Relaxed structures: Cs2VPbBr6

In Cs2VPbBr6, every Br atom was replaced by Cl or I. Each began in the structure of Cs2VPbBr6, and the atoms and the lattice relaxed within its symmetry.

Cs2VPbCl6 (Fm-3m), held on the lattice of Cs2VPbBr6, spin-polarized, relaxed in PBEsol (VASP):
{"group": "Fm-3m", "cell": {"a": 11.063}, "sites": [["Cl", "24e", 0, 0, 0.231], ["Cs", "8c", 0.25, 0.25, 0.25], ["Pb", "4b", 0, 0, 0.5], ["V", "4a", 0, 0, 0]]}
